Relaxed point defects in Ga11O15N (P1)

Each is one defect in a periodic cell, named by the atoms that it adds and removes. Nearby atoms may have rearranged, and its site needn't be the most stable one. Unless it was free, the lattice is the bulk crystal's, which may come from another functional.

One interstitial O atom (Ga44N4O61, charge -1, atomic moments summing to 0.9 μB), loosely relaxed in r2SCAN:
109
Lattice="-5.5862 -5.8649 8.1673 -5.5415 5.9113 8.1714 -11.5974 0.0025 -0.0103" pbc="T T T"
O -11.596 0.094 2.104
O -5.821 0.062 2.051
Ga -7.212 1.49 2.098
O -8.715 0.164 2.242
Ga -13.014 1.521 2.164
Ga -10.192 1.527 2.165
Ga -4.378 1.486 2.198
O -2.777 0.079 2.438
Ga -11.627 -1.509 3.141
Ga -5.803 -1.535 3.071
O -10.022 -1.429 4.09
O -4.275 -1.446 4.114
O -7.345 1.491 4.105
O -7.328 -1.433 4.217
O -13.178 1.521 4.162
O -10.061 1.496 4.197
O -4.297 1.502 4.187
Ga -8.788 -2.87 4.333
Ga -3.01 -2.877 4.307
O -13.176 -1.442 4.257
Ga -8.767 -0.009 4.305
Ga -3.013 -0.02 4.345
Ga -8.745 3.003 4.295
Ga -2.976 3.009 4.301
Ga -11.651 1.504 5.273
Ga -5.863 1.517 5.299
O -14.415 -2.866 6.187
O -8.404 -2.864 6.173
O -11.773 -2.748 6.207
Ga -7.105 -1.441 6.232
O -14.393 -0.006 6.194
O -8.483 -0.018 6.165
O -14.368 3.017 6.177
O -8.454 3 6.157
Ga -7.093 4.444 6.222
O -5.752 -2.862 6.343
Ga -13.077 -1.405 6.252
O -11.654 -0.012 6.288
O -5.781 -0.005 6.312
O -11.66 2.98 6.339
Ga -13.018 4.418 6.25
O -5.772 3.012 6.364
Ga -14.293 -4.414 7.168
Ga -8.455 -4.42 7.194
Ga -14.295 1.51 7.214
Ga -8.465 1.493 7.204
O -10.398 -4.205 7.255
Ga -11.382 -2.832 8.14
Ga -17.138 -5.86 8.157
Ga -17.12 -2.86 8.248
O -12.838 -1.406 8.247
Ga -17.148 0.026 8.194
Ga -11.341 0.009 8.151
Ga -11.381 2.998 8.234
O -12.818 4.455 8.237
O -6.983 4.503 8.241
O -12.798 -4.472 8.296
O -15.796 -4.409 8.311
O -6.896 -4.4 8.337
O -10.061 -1.406 8.319
O -6.997 -1.403 8.256
O -12.807 1.437 8.349
O -15.821 1.494 8.325
O -10.018 1.455 8.273
Ga -17.136 3.05 8.27
O -10.075 4.341 8.271
O -15.865 -1.384 8.372
O -6.983 1.461 8.363
O -15.843 4.486 8.361
O -9.368 -5.137 8.728
Ga -8.536 -1.409 9.337
Ga -8.561 4.601 9.292
Ga -14.345 -1.402 9.374
Ga -14.311 4.482 9.356
N -11.362 -3.09 10.101
N -17.186 -3.035 10.227
O -11.404 0.1 10.214
N -11.408 2.828 10.2
N -17.198 2.868 10.233
O -17.203 0.129 10.272
Ga -12.81 1.544 10.333
Ga -18.621 1.588 10.341
Ga -9.967 1.573 10.305
O -14.269 -3.008 10.389
O -8.486 -3.005 10.395
O -14.3 0.197 10.422
O -8.504 0.197 10.394
Ga -15.788 1.573 10.363
O -14.286 2.896 10.42
O -8.502 2.927 10.382
Ga -11.35 -1.533 11.187
Ga -17.173 -1.492 11.286
O -15.569 -1.424 12.228
O -9.808 -1.429 12.21
O -18.757 1.514 12.314
O -12.929 1.51 12.3
O -9.857 1.52 12.331
O -12.869 -1.454 12.352
O -18.743 -1.433 12.375
O -15.634 1.527 12.38
Ga -14.337 0.01 12.476
Ga -8.566 0.018 12.467
Ga -17.184 1.532 13.531
Ga -11.407 1.545 13.46
O -17.257 -0.118 14.348
O -19.955 -0.02 14.325
O -14.014 -0.032 14.308
O -11.324 0.005 14.449
Ga -16.786 0.017 16.205

One interstitial N atom (Ga44N5O60, charge +1), loosely relaxed in r2SCAN:
109
Lattice="-5.5862 -5.8649 8.1673 -5.5415 5.9113 8.1714 -11.5974 0.0025 -0.0103" pbc="T T T"
O -11.631 0.085 2.093
O -5.83 0.175 2.079
Ga -7.298 1.495 2.067
O -8.759 0.146 2.244
O -2.936 0.186 2.229
Ga -13.029 1.525 2.184
Ga -10.232 1.529 2.166
Ga -11.638 -1.524 3.125
Ga -5.826 -1.483 3.092
O -7.344 1.539 4.043
O -10.059 -1.438 4.12
O -4.271 -1.402 4.08
O -13.193 1.5 4.144
O -4.335 1.564 4.108
O -13.195 -1.416 4.228
O -10.102 1.48 4.194
Ga -8.836 -2.877 4.3
Ga -3.03 -2.843 4.314
O -7.375 -1.473 4.252
Ga -8.798 -0.009 4.264
Ga -3.028 0.021 4.293
Ga -8.81 2.985 4.335
Ga -2.99 3.016 4.351
Ga -11.669 1.455 5.34
Ga -5.878 1.531 5.272
O -11.657 -2.84 6.121
O -14.382 0.02 6.129
O -8.476 -0.009 6.098
O -14.376 -2.88 6.171
Ga -7.141 -1.391 6.242
O -8.513 2.944 6.195
O -14.317 3.01 6.203
O -8.714 -2.92 6.287
Ga -13.076 -1.433 6.286
O -5.785 0.004 6.267
O -11.607 2.995 6.346
Ga -12.957 4.425 6.252
Ga -7.189 4.389 6.282
O -5.938 -2.893 6.356
O -11.622 -0.077 6.369
O -5.802 3.018 6.351
Ga -8.331 -4.559 7.193
Ga -14.272 -4.389 7.213
Ga -8.543 1.422 7.244
Ga -14.266 1.474 7.225
Ga -10.37 -2.657 7.375
Ga -11.384 -5.823 8.116
O -9.659 -1.087 8.142
Ga -17.144 0.034 8.147
O -9.932 -4.389 8.24
Ga -17.14 -2.852 8.241
O -6.964 -1.408 8.235
O -13.101 -1.238 8.187
Ga -17.124 3.032 8.246
O -12.795 4.478 8.242
Ga -17.096 5.893 8.165
O -15.835 -4.4 8.293
O -15.918 -1.394 8.339
Ga -11.439 -0.101 8.312
O -15.824 1.483 8.308
O -10.069 1.494 8.337
Ga -11.339 3.035 8.254
O -15.851 4.483 8.327
O -7.008 4.48 8.255
O -12.821 -4.507 8.358
O -6.954 -4.455 8.384
O -7.014 1.429 8.355
O -12.796 1.479 8.386
O -10.08 4.53 8.373
N -11.356 -2.179 9.044
Ga -14.323 4.482 9.32
Ga -8.536 4.491 9.348
Ga -14.441 -1.376 9.394
Ga -8.39 -1.332 9.431
Ga -9.975 -4.344 10.25
N -17.224 -3.033 10.211
N -11.371 -2.787 10.164
N -17.21 2.859 10.21
N -11.426 2.886 10.231
O -17.225 0.118 10.267
Ga -15.804 1.56 10.333
Ga -12.844 1.601 10.348
Ga -10 1.601 10.34
Ga -7.031 1.577 10.326
O -14.284 -2.999 10.395
O -8.542 -2.966 10.39
O -11.42 0.17 10.353
O -14.318 2.919 10.412
O -8.509 2.919 10.408
O -14.329 0.216 10.453
O -8.511 0.226 10.466
Ga -17.192 -1.5 11.279
Ga -11.39 -1.343 11.472
O -15.611 -1.437 12.233
O -9.79 -1.384 12.327
O -18.79 1.53 12.286
O -18.733 -1.418 12.4
O -15.667 1.517 12.358
O -13.002 1.543 12.36
O -9.873 1.548 12.371
O -12.959 -1.421 12.451
Ga -14.402 0.007 12.482
Ga -8.555 0.052 12.514
Ga -17.276 1.481 13.375
Ga -11.426 1.548 13.441
O -14.157 -0.093 14.347
O -19.881 0.007 14.355
O -17.171 -0.008 14.416
O -11.454 0.026 14.465

One interstitial N atom (Ga44N5O60, charge +3), loosely relaxed in r2SCAN:
109
Lattice="-5.5862 -5.8649 8.1673 -5.5415 5.9113 8.1714 -11.5974 0.0025 -0.0103" pbc="T T T"
O -11.646 0.041 2.059
O -5.843 0.21 2.146
Ga -7.437 1.297 2.058
Ga -4.254 1.311 2.092
Ga -13.029 1.478 2.135
Ga -10.286 1.476 2.131
O -8.853 0.025 2.241
O -2.841 0.063 2.262
Ga -11.67 -1.543 3.112
Ga -5.794 -1.49 3.094
O -7.409 1.464 4.047
O -4.251 -1.425 4.113
O -13.176 1.451 4.136
O -4.31 1.5 4.1
Ga -8.765 -2.909 4.216
O -7.369 -1.443 4.234
Ga -8.778 -0.019 4.24
O -10.121 1.423 4.167
Ga -2.996 -2.87 4.322
O -13.167 -1.463 4.277
O -10.096 -1.47 4.281
Ga -2.963 -0.037 4.349
Ga -8.863 2.952 4.277
Ga -2.955 2.961 4.318
Ga -5.871 1.535 5.22
Ga -11.668 1.451 5.314
O -14.356 -2.941 6.2
O -11.594 -2.778 6.223
O -8.667 -2.826 6.202
Ga -7.11 -1.418 6.217
O -8.679 -0.141 6.168
O -14.304 -0.032 6.191
O -8.614 2.884 6.163
O -14.314 2.974 6.175
Ga -12.933 4.402 6.229
O -5.879 0.032 6.269
O -5.885 3.039 6.27
Ga -7.384 4.355 6.306
O -5.858 -2.836 6.356
Ga -10.167 -1.566 6.388
Ga -13.097 -1.533 6.414
O -11.522 -0.117 6.368
O -11.608 2.953 6.355
Ga -14.312 -4.48 7.199
Ga -8.544 -4.429 7.242
Ga -14.284 1.473 7.225
Ga -8.569 1.411 7.255
Ga -11.358 -5.8 8.073
O -15.891 -4.46 8.242
Ga -17.153 -2.863 8.245
O -7.047 -1.422 8.217
Ga -5.576 0.008 8.169
Ga -17.145 3.007 8.181
O -12.79 4.445 8.22
O -15.89 4.467 8.224
O -7.021 4.475 8.191
O -6.979 -4.498 8.268
O -15.908 -1.405 8.348
O -12.952 -1.269 8.316
O -10.018 -1.267 8.279
O -7.027 1.447 8.316
O -15.85 1.473 8.273
Ga -11.342 3.036 8.267
O -12.898 -4.614 8.38
O -9.976 -4.506 8.39
Ga -11.49 -0.024 8.384
O -12.807 1.46 8.398
O -10.083 1.455 8.361
O -10.086 4.501 8.378
Ga -14.36 4.421 9.218
Ga -8.531 4.432 9.33
N -11.489 -2.729 9.446
Ga -14.416 -1.389 9.41
Ga -8.544 -1.399 9.378
N -17.249 -3.069 10.179
O -17.235 0.112 10.228
N -17.212 2.864 10.169
N -11.423 2.877 10.241
Ga -15.823 1.547 10.312
Ga -7.031 1.562 10.301
O -14.304 -3.077 10.37
O -8.568 -3.054 10.358
O -8.5 0.198 10.415
Ga -12.841 1.586 10.36
Ga -9.994 1.583 10.365
O -14.336 2.922 10.394
O -8.498 2.892 10.407
O -11.43 0.145 10.476
O -14.347 0.217 10.463
N -11.455 -2.559 10.56
Ga -17.214 -1.516 11.221
Ga -11.364 -0.859 12.145
O -15.655 -1.469 12.208
O -9.68 -1.408 12.23
O -18.75 1.53 12.285
O -15.672 1.55 12.348
O -12.986 1.557 12.35
O -18.703 -1.471 12.382
O -9.844 1.528 12.375
O -13.07 -1.436 12.469
Ga -20.047 0.032 12.459
Ga -14.497 0 12.502
Ga -17.244 1.571 13.435
Ga -11.417 1.651 13.436
O -11.426 -0.064 14.145
O -19.884 -0.055 14.319
O -17.179 0.014 14.393
O -14.182 -0.003 14.358
Ga -11.133 -0.001 16.225

One interstitial N atom (Ga44N5O60, charge -1), loosely relaxed in r2SCAN:
109
Lattice="-5.5862 -5.8649 8.1673 -5.5415 5.9113 8.1714 -11.5974 0.0025 -0.0103" pbc="T T T"
O -11.658 0.094 2.072
O -5.846 0.113 2.058
Ga -4.415 1.534 2.133
O -8.758 0.141 2.239
O -2.954 0.183 2.23
Ga -10.228 1.489 2.153
Ga -7.252 1.558 2.214
Ga -11.628 -1.486 3.123
Ga -5.829 -1.48 3.086
O -10.062 -1.433 4.127
O -4.256 -1.41 4.083
O -13.221 1.504 4.11
O -7.388 1.306 4.161
O -10.15 1.44 4.217
O -4.306 1.521 4.18
Ga -8.786 -2.843 4.322
Ga -3.019 -2.846 4.319
O -7.331 -1.453 4.26
O -13.173 -1.419 4.252
Ga -8.792 -0.037 4.338
Ga -3.017 0.019 4.319
Ga -3.013 3.041 4.29
Ga -8.983 2.95 4.422
Ga -11.734 1.505 5.286
Ga -5.884 1.505 5.282
O -14.304 3.04 6.141
O -14.362 -2.853 6.186
O -8.498 -2.886 6.197
O -8.522 -0.087 6.218
O -14.352 0.006 6.177
Ga -7.2 4.386 6.243
Ga -12.949 4.471 6.194
O -11.658 -2.855 6.348
Ga -7.119 -1.457 6.264
Ga -13.028 -1.426 6.309
O -11.635 -0.023 6.28
O -5.77 -0.023 6.322
O -8.612 2.973 6.28
O -11.588 3.052 6.271
O -5.77 -2.878 6.375
O -5.833 2.983 6.377
Ga -8.486 -4.45 7.156
Ga -14.286 -4.389 7.191
Ga -8.434 1.433 7.225
Ga -14.282 1.528 7.198
Ga -11.399 -5.839 8.149
Ga -11.319 0.056 8.137
O -10.029 -4.414 8.245
Ga -11.334 -2.837 8.231
Ga -17.037 0.018 8.19
O -9.998 1.53 8.248
Ga -17.143 3.058 8.231
Ga -11.295 3.074 8.178
O -12.803 4.511 8.186
O -7.021 4.494 8.222
O -7.024 -4.477 8.326
O -15.837 -4.423 8.27
Ga -17.017 -2.804 8.258
O -12.792 -1.378 8.29
O -6.945 -1.404 8.263
O -12.757 1.545 8.272
O -15.831 1.562 8.253
O -15.87 4.519 8.302
O -10.044 4.547 8.302
O -12.825 -4.431 8.353
O -10.043 -1.381 8.362
O -6.963 1.44 8.366
O -15.743 -1.372 8.522
Ga -8.488 -1.384 9.32
Ga -14.328 4.541 9.286
Ga -8.535 4.511 9.328
Ga -14.156 -1.361 9.679
O -11.304 0.274 10.094
N -11.381 2.938 10.149
N -17.223 -3.053 10.197
N -11.387 -3.044 10.167
N -17.222 2.91 10.199
Ga -7.047 -4.322 10.291
O -17.2 0.167 10.259
O -14.363 0.474 10.253
Ga -18.602 1.574 10.312
Ga -9.965 1.644 10.278
Ga -15.786 1.683 10.304
Ga -12.809 1.667 10.27
O -8.509 -2.973 10.381
O -8.49 0.223 10.387
O -8.48 2.936 10.392
O -14.289 3.025 10.387
O -14.366 -3.116 10.463
Ga -11.256 -1.381 11.034
Ga -17.18 -1.476 11.211
N -13.02 -1.014 11.541
O -15.629 -1.379 12.217
O -9.81 -1.368 12.2
O -18.757 1.559 12.293
O -15.655 1.58 12.35
O -9.859 1.561 12.328
O -12.926 1.664 12.268
O -18.725 -1.393 12.358
Ga -14.356 0.094 12.365
Ga -8.567 0.051 12.449
O -12.88 -2.069 12.548
Ga -17.227 1.569 13.437
Ga -11.436 1.553 13.434
O -14.078 -0.025 14.232
O -19.898 0.024 14.304
O -17.183 0.036 14.428
O -11.416 -0.009 14.399
Ga -11.135 0.055 16.284

One interstitial N atom (Ga44N5O60, charge -3), loosely relaxed in r2SCAN:
109
Lattice="-5.5862 -5.8649 8.1673 -5.5415 5.9113 8.1714 -11.5974 0.0025 -0.0103" pbc="T T T"
O -11.873 0.047 1.711
O -5.855 0.082 2.038
O -8.73 0.153 2.068
Ga -4.451 1.529 2.12
O -2.996 0.174 2.153
Ga -10.284 1.347 2.255
Ga -7.32 1.46 2.253
Ga -5.812 -1.527 3.043
Ga -11.565 -1.298 3.121
N -10.892 0.447 3.813
O -4.248 -1.422 4.047
O -4.341 1.495 4.135
O -13.363 1.561 4.068
O -7.225 -1.574 4.231
O -13.204 -1.425 4.223
O -7.336 1.6 4.186
Ga -8.637 -2.904 4.273
Ga -2.992 -2.838 4.267
O -10.16 -1.906 4.324
Ga -3.02 0.016 4.275
Ga -3.044 3.02 4.272
Ga -8.754 2.92 4.5
Ga -9.823 -0.269 5.177
Ga -11.692 1.531 5.16
Ga -5.867 1.553 5.293
O -9.786 1.708 5.536
O -14.364 -2.87 6.145
O -14.306 0.008 6.144
O -14.411 3.046 6.147
O -8.436 -2.888 6.158
Ga -13.025 -1.462 6.247
Ga -7.046 -1.446 6.153
Ga -13.025 4.464 6.211
O -5.714 -2.845 6.331
O -11.574 -0.105 6.323
O -5.75 0.012 6.291
O -11.816 2.998 6.325
O -5.624 3.053 6.322
O -8.228 3.21 6.311
O -11.688 -2.899 6.364
O -8.463 -0.213 6.413
Ga -8.546 1.558 7.074
Ga -14.29 -4.389 7.182
Ga -8.514 -4.385 7.163
Ga -14.304 1.526 7.17
O -15.826 -4.378 8.247
O -10.067 -4.416 8.241
O -7.028 -4.33 8.249
Ga -17.149 0.036 8.175
Ga -11.382 -0.007 8.207
Ga -11.339 3.03 8.175
Ga -17.113 3.07 8.237
O -12.798 4.482 8.199
O -6.952 4.499 8.157
O -12.814 -4.433 8.323
Ga -17.121 -2.859 8.259
Ga -11.421 -2.891 8.254
O -12.876 -1.438 8.267
O -6.946 -1.411 8.259
O -12.815 1.416 8.316
O -15.804 1.484 8.314
O -10.037 1.476 8.281
O -6.982 1.48 8.311
O -15.801 4.488 8.264
O -10.066 4.492 8.28
O -15.856 -1.389 8.372
O -10.117 -1.43 8.358
Ga -8.483 4.513 9.217
Ga -8.524 -1.377 9.258
Ga -14.312 4.494 9.313
Ga -14.371 -1.481 9.433
N -11.404 2.849 10.137
Ga -7.075 -4.328 10.243
N -17.212 -3.073 10.215
N -11.478 -3.075 10.188
O -11.403 0.117 10.217
N -17.174 2.945 10.212
O -8.558 -2.965 10.314
O -17.201 0.138 10.261
Ga -12.815 1.542 10.283
Ga -9.963 1.595 10.263
Ga -6.994 1.635 10.278
O -8.488 2.944 10.329
O -14.299 0.166 10.414
O -8.496 0.224 10.353
Ga -15.796 1.602 10.358
O -14.269 2.887 10.368
O -14.377 -3.064 10.498
Ga -11.39 -1.515 11.207
Ga -17.165 -1.519 11.253
O -9.817 -1.38 12.186
O -15.604 -1.502 12.288
O -15.63 1.408 12.334
O -12.898 1.492 12.255
O -18.745 1.554 12.258
O -9.834 1.562 12.286
O -18.741 -1.399 12.352
O -12.874 -1.375 12.362
Ga -8.547 0.042 12.408
Ga -14.368 -0.054 12.461
Ga -17.189 1.566 13.4
Ga -11.397 1.616 13.403
Ga -12.551 -1.347 14.333
O -19.916 0.034 14.275
O -14.016 0.029 14.3
O -17.211 0.02 14.41
O -11.269 0.07 14.375
Ga -11.062 0.069 16.244
Ga -16.948 0.042 16.299

One interstitial N atom (Ga44N5O60, charge +2, atomic moments summing to 0.8 μB), loosely relaxed in r2SCAN:
109
Lattice="-5.5862 -5.8649 8.1673 -5.5415 5.9113 8.1714 -11.5974 0.0025 -0.0103" pbc="T T T"
O -11.635 0.086 2.102
O -5.815 0.188 2.093
Ga -7.351 1.405 2.117
Ga -4.336 1.442 2.099
O -2.909 0.157 2.234
Ga -13.027 1.523 2.184
Ga -10.248 1.527 2.173
O -8.789 0.113 2.272
Ga -11.636 -1.52 3.132
Ga -5.817 -1.49 3.1
O -4.268 -1.402 4.098
O -13.212 1.502 4.142
O -7.378 1.501 4.081
O -4.332 1.548 4.107
O -10.068 -1.46 4.152
O -10.111 1.482 4.198
Ga -8.812 -2.877 4.275
Ga -3.022 -2.839 4.331
O -7.368 -1.467 4.258
O -13.187 -1.422 4.251
Ga -8.835 -0.022 4.314
Ga -3.01 0.008 4.326
Ga -8.817 2.987 4.316
Ga -2.999 3.017 4.332
Ga -11.684 1.497 5.313
Ga -5.877 1.533 5.266
O -14.349 -2.877 6.199
O -11.658 -2.851 6.169
Ga -7.111 -1.38 6.232
O -14.366 0.008 6.169
O -8.512 -0.045 6.157
O -14.332 3.021 6.182
O -8.508 2.964 6.173
Ga -12.969 4.434 6.243
O -8.675 -2.94 6.276
Ga -13.055 -1.431 6.31
O -11.616 -0.05 6.317
O -5.785 0.016 6.283
O -11.609 3.02 6.336
O -5.795 3.021 6.339
Ga -7.172 4.396 6.264
O -5.917 -2.879 6.366
Ga -8.328 -4.585 7.203
Ga -14.289 -4.407 7.22
Ga -14.287 1.503 7.214
Ga -8.504 1.455 7.222
Ga -10.27 -2.622 7.282
Ga -11.395 -5.794 8.104
O -9.933 -4.351 8.249
O -6.985 -1.403 8.239
Ga -17.138 0.037 8.168
Ga -11.424 0.062 8.208
Ga -17.124 3.035 8.243
Ga -11.324 3.088 8.241
O -12.793 4.483 8.234
O -7.002 4.479 8.24
Ga -17.094 5.893 8.161
O -15.842 -4.403 8.303
Ga -17.132 -2.847 8.256
O -12.945 -1.243 8.263
O -9.834 -1.136 8.258
O -15.823 1.492 8.31
O -10.046 1.531 8.308
O -15.85 4.483 8.32
O -12.867 -4.554 8.396
O -6.953 -4.461 8.386
O -15.891 -1.39 8.352
O -7.002 1.443 8.35
O -12.801 1.51 8.36
O -10.074 4.572 8.372
N -11.481 -2.527 9.071
Ga -14.324 4.476 9.31
Ga -8.521 4.478 9.336
Ga -14.399 -1.374 9.392
Ga -8.42 -1.333 9.427
N -17.235 -3.028 10.218
N -11.496 -2.84 10.246
N -17.207 2.87 10.211
N -11.416 2.893 10.215
O -17.222 0.128 10.264
O -11.409 0.16 10.264
Ga -15.803 1.567 10.332
Ga -12.84 1.612 10.326
Ga -9.988 1.617 10.328
Ga -7.025 1.587 10.321
O -14.287 -3.014 10.394
O -8.584 -2.981 10.376
O -14.313 0.224 10.442
O -8.513 0.235 10.448
O -14.312 2.921 10.408
O -8.503 2.924 10.409
Ga -17.191 -1.489 11.273
Ga -11.392 -1.266 11.466
O -15.608 -1.43 12.226
O -9.795 -1.38 12.287
O -18.791 1.541 12.286
O -12.983 1.545 12.343
O -18.743 -1.417 12.385
O -12.952 -1.414 12.424
O -15.662 1.527 12.356
O -9.87 1.551 12.362
Ga -14.404 0.016 12.47
Ga -8.549 0.055 12.5
Ga -17.271 1.492 13.367
Ga -11.419 1.559 13.446
O -14.148 -0.096 14.33
O -19.895 0.005 14.341
O -17.185 0.01 14.414
O -11.445 0.032 14.458

One interstitial N atom (Ga44N5O60, charge -2, atomic moments summing to 0.8 μB), loosely relaxed in r2SCAN:
109
Lattice="-5.5862 -5.8649 8.1673 -5.5415 5.9113 8.1714 -11.5974 0.0025 -0.0103" pbc="T T T"
O -11.85 0.02 1.835
O -5.845 0.084 2.044
O -8.728 0.173 2.071
O -2.987 0.185 2.175
Ga -10.226 1.429 2.201
Ga -7.297 1.459 2.247
Ga -5.806 -1.531 3.048
Ga -11.593 -1.408 3.086
N -10.871 0.611 3.798
O -4.237 -1.429 4.048
O -4.337 1.501 4.144
O -13.368 1.57 4.084
O -10.148 -1.829 4.248
O -7.231 -1.582 4.225
O -13.175 -1.42 4.215
O -7.321 1.618 4.176
Ga -8.642 -2.909 4.26
Ga -2.991 -2.852 4.263
Ga -3.027 0.016 4.274
Ga -3.056 3.03 4.289
Ga -8.719 2.951 4.455
Ga -9.874 -0.296 5.224
Ga -11.752 1.589 5.183
Ga -5.865 1.548 5.289
O -9.786 1.671 5.387
O -14.357 -2.879 6.14
Ga -7.054 -1.456 6.142
O -14.291 0.004 6.137
O -8.468 -2.885 6.151
Ga -13.028 -1.47 6.243
O -14.392 3.041 6.16
Ga -13.021 4.474 6.223
O -11.663 -2.878 6.341
O -5.736 -2.87 6.333
O -11.562 -0.08 6.291
O -5.76 0.002 6.279
O -11.77 3.033 6.334
O -5.669 3.048 6.333
O -8.303 3.19 6.318
O -8.476 -0.209 6.405
Ga -8.519 1.538 7.087
Ga -14.292 -4.396 7.185
Ga -8.5 -4.384 7.171
Ga -14.306 1.515 7.177
O -10.055 -4.408 8.246
Ga -17.13 -2.857 8.247
Ga -11.407 -2.887 8.243
O -12.867 -1.424 8.245
O -6.957 -1.423 8.241
Ga -17.152 0.02 8.161
Ga -11.382 -0.002 8.203
Ga -11.328 3.042 8.189
Ga -17.111 3.053 8.233
O -12.794 4.487 8.209
O -6.957 4.502 8.193
O -15.834 -4.392 8.262
O -12.807 -4.423 8.316
O -7.014 -4.38 8.284
O -15.854 -1.397 8.35
O -10.114 -1.421 8.334
O -12.805 1.416 8.308
O -15.807 1.471 8.304
O -10.035 1.479 8.253
O -6.981 1.463 8.307
O -15.818 4.487 8.3
O -10.061 4.503 8.298
Ga -8.53 -1.383 9.252
Ga -14.306 4.502 9.323
Ga -8.496 4.519 9.253
Ga -14.366 -1.461 9.404
N -11.396 2.843 10.141
N -17.212 -3.061 10.2
N -11.471 -3.063 10.179
O -17.2 0.121 10.25
O -11.402 0.113 10.213
N -17.178 2.893 10.199
Ga -10.033 -4.324 10.291
Ga -7.071 -4.31 10.273
O -8.552 -2.96 10.32
Ga -12.81 1.542 10.284
Ga -15.785 1.573 10.345
Ga -9.962 1.583 10.263
Ga -7.002 1.596 10.276
O -8.482 2.932 10.338
O -14.295 0.168 10.406
O -8.501 0.213 10.351
O -14.272 2.885 10.367
O -14.355 -3.04 10.478
Ga -11.395 -1.515 11.215
Ga -17.166 -1.517 11.255
O -9.826 -1.378 12.2
O -15.6 -1.489 12.277
O -15.629 1.435 12.332
O -18.745 1.543 12.259
O -12.903 1.481 12.259
O -9.838 1.549 12.292
O -18.741 -1.404 12.362
O -12.884 -1.381 12.379
Ga -8.551 0.037 12.419
Ga -14.372 -0.04 12.467
Ga -17.194 1.558 13.406
Ga -11.397 1.579 13.412
O -19.922 0.027 14.286
O -14.03 0.027 14.311
Ga -12.594 -1.355 14.366
O -17.207 0.023 14.417
O -11.289 0.05 14.41
Ga -16.937 0.049 16.304
Ga -22.679 0.056 16.28

One interstitial Ga atom (Ga45N4O60, charge +3), loosely relaxed in r2SCAN:
109
Lattice="-5.5862 -5.8649 8.1673 -5.5415 5.9113 8.1714 -11.5974 0.0025 -0.0103" pbc="T T T"
Ga -5.877 0.042 0.08
O -11.621 0.117 2.032
O -5.822 0.091 2.049
O -8.716 0.208 2.214
O -2.927 0.177 2.187
Ga -11.604 -1.494 3.053
Ga -5.803 -1.502 3.12
O -10.036 -1.411 4.043
O -4.221 -1.411 4.059
O -13.155 1.517 4.094
O -7.348 1.517 4.107
O -4.254 1.513 4.145
O -13.13 -1.423 4.191
O -7.355 -1.426 4.215
O -10.043 1.554 4.152
Ga -8.646 2.99 4.165
Ga -8.813 -2.845 4.291
Ga -2.985 -2.842 4.29
Ga -8.793 0.005 4.282
Ga -2.972 0.004 4.284
Ga -2.957 3.023 4.267
Ga -11.629 1.522 5.213
Ga -5.805 1.486 5.243
O -14.299 -2.836 6.144
O -14.294 -0.025 6.133
O -8.505 0.012 6.139
O -14.258 2.986 6.141
O -8.592 3.106 6.134
O -8.51 -2.884 6.151
Ga -12.926 -1.427 6.191
Ga -7.153 -1.429 6.221
O -11.578 0.028 6.248
Ga -10.031 4.456 6.204
O -11.59 -2.886 6.307
O -5.797 -2.842 6.319
O -5.785 -0.019 6.255
O -5.801 2.99 6.308
O -11.477 3.117 6.301
Ga -13.077 4.461 6.261
Ga -8.483 -4.387 7.184
Ga -14.304 -4.344 7.161
Ga -14.269 1.462 7.171
Ga -8.459 1.493 7.19
Ga -17.151 -5.844 8.136
Ga -17.121 0.031 8.123
Ga -11.295 0.03 8.124
O -10.036 -4.44 8.248
Ga -17.11 -2.818 8.206
Ga -11.288 -2.827 8.196
O -12.759 -1.382 8.189
O -6.983 -1.388 8.214
Ga -17.098 3.049 8.213
O -12.806 4.487 8.222
O -10.036 4.494 8.18
O -6.992 4.494 8.158
O -15.824 -4.382 8.259
O -12.81 -4.427 8.302
O -6.996 -4.43 8.308
O -15.838 -1.37 8.307
O -10.026 -1.376 8.314
O -15.795 1.496 8.264
O -12.754 1.497 8.301
O -10.012 1.538 8.255
O -6.967 1.476 8.309
Ga -11.42 3.003 8.304
O -15.828 4.513 8.285
Ga -14.293 -1.375 9.251
Ga -8.498 -1.38 9.313
Ga -8.472 4.503 9.312
Ga -14.348 4.509 9.356
N -17.185 -3.009 10.175
N -11.387 -3.033 10.153
O -17.167 0.135 10.232
O -11.375 0.152 10.204
N -17.178 2.876 10.166
N -11.369 2.883 10.213
Ga -18.608 -4.306 10.276
Ga -15.79 -4.316 10.286
Ga -12.81 -4.306 10.282
Ga -9.963 -4.313 10.295
Ga -18.587 1.584 10.284
Ga -15.769 1.583 10.293
Ga -12.783 1.584 10.301
Ga -9.945 1.582 10.304
O -8.481 -2.971 10.369
O -14.284 -2.94 10.361
O -14.269 0.196 10.366
O -8.474 0.219 10.378
O -14.267 2.906 10.379
O -8.473 2.931 10.357
Ga -17.182 -1.471 11.224
Ga -11.297 -1.474 11.181
O -9.777 -1.394 12.237
O -12.862 -1.406 12.349
Ga -14.221 0.075 12.331
O -18.716 1.529 12.272
O -15.611 1.508 12.325
O -12.915 1.528 12.285
O -9.817 1.552 12.323
O -18.679 -1.402 12.407
O -15.585 -1.397 12.385
Ga -8.535 0.043 12.431
Ga -17.194 1.554 13.395
Ga -11.371 1.596 13.418
Ga -12.568 -1.404 14.318
O -14.17 -0.069 14.289
O -19.852 0.055 14.298
O -17.058 -0.06 14.438
O -11.376 0.062 14.421
